Relaxed structures: Fm-3m NaBr(100) on P-4m2 AlGaAs2(001) [zincblende (100)]

2 cells of NaBr(100) on 2 of AlGaAs2(001), with [010] along [110]; the film is strained by −4.1% and −4.1% in the plane and +1.6% along its normal. The learned potential PET-MAD placed the film on the substrate, for up to three pairs of terminations. DFT then relaxed up to 6 Å on each side of the interface, with the rest of the substrate held and the rest of the film rigid, and the same atoms of each slab alone.

The interface (8 Al, 16 As, 14 Br, 8 Ga and 14 Na atoms), relaxed in r2SCAN+rVV10:
60
Lattice="3.9959 3.9959 0 -3.9959 3.9959 0 0 0 56" pbc="T T F"
Ga 0 0 7.506
As -0.003 2.283 7.555
As 0 5.709 7.558
Al -1.999 5.991 9.05
Al 1.997 5.99 9.052
As -2.003 3.994 10.488
As 2.004 3.992 10.487
Ga 0 0 11.901
Ga 0 3.996 11.901
As 0 1.998 13.322
As 0 5.994 13.322
Al -1.998 1.998 14.737
Al 1.998 1.998 14.737
As -1.998 3.996 16.152
As 1.998 3.996 16.152
Ga 0 0 17.573
Ga 0 3.996 17.573
As 0 1.998 18.994
As 0 5.994 18.994
Al -1.998 1.998 20.409
Al 1.998 1.998 20.409
As -1.998 3.996 21.824
As 1.998 3.996 21.824
Ga 0 0 23.24
Ga 0 3.996 23.233
As -0.001 2.004 24.651
As -0.001 5.988 24.651
Al 1.997 1.998 26.072
Al 1.997 5.993 26.072
As -2.28 3.996 27.544
As 2.277 3.996 27.546
Ga -0.002 3.995 27.896
Br -0.008 2.118 30.519
Br -0.008 5.872 30.519
Na -2.148 3.995 30.58
Na 2.132 3.995 30.583
Na -0.015 2.035 33.512
Br -2.047 3.994 33.548
Br 2.018 3.994 33.549
Na -0.015 5.952 33.512
Br -0.016 1.996 36.528
Na -2.014 3.994 36.528
Na 1.982 3.994 36.528
Br -0.016 5.992 36.528
Na -0.016 1.996 39.521
Br -2.014 3.994 39.521
Br 1.982 3.994 39.521
Na -0.016 5.992 39.521
Br -0.016 1.996 42.513
Na -2.014 3.994 42.513
Na 1.982 3.994 42.513
Br -0.016 5.992 42.513
Na -0.01 1.996 45.529
Br -2.009 3.992 45.485
Br 1.987 3.992 45.485
Na -0.01 5.992 45.529
Na -2.01 3.991 48.421
Na 1.986 3.991 48.421
Br -0.012 1.992 48.581
Br -0.012 5.988 48.581

The strained slab of Fm-3m NaBr(100) alone (14 Br and 14 Na atoms), relaxed in r2SCAN+rVV10:
28
Lattice="3.9959 3.9959 0 -3.9959 3.9959 0 0 0 32" pbc="T T F"
Br -0.037 1.987 6.944
Br -0.034 5.982 6.943
Na -2.033 3.986 7.112
Na 1.962 3.985 7.111
Na -0.041 1.986 9.984
Br -2.038 3.984 10.033
Br 1.958 3.985 10.034
Na -0.043 5.983 9.978
Br -0.04 1.99 13.004
Na -2.038 3.988 13.004
Na 1.958 3.988 13.004
Br -0.04 5.986 13.004
Na -0.04 1.99 15.997
Br -2.038 3.988 15.997
Br 1.958 3.988 15.997
Na -0.04 5.986 15.997
Br -0.04 1.99 18.989
Na -2.038 3.988 18.989
Na 1.958 3.988 18.989
Br -0.04 5.986 18.989
Na -0.034 1.991 22.005
Br -2.034 3.986 21.961
Br 1.962 3.986 21.961
Na -0.034 5.987 22.005
Na -2.034 3.985 24.897
Na 1.962 3.985 24.897
Br -0.036 1.986 25.057
Br -0.036 5.982 25.057
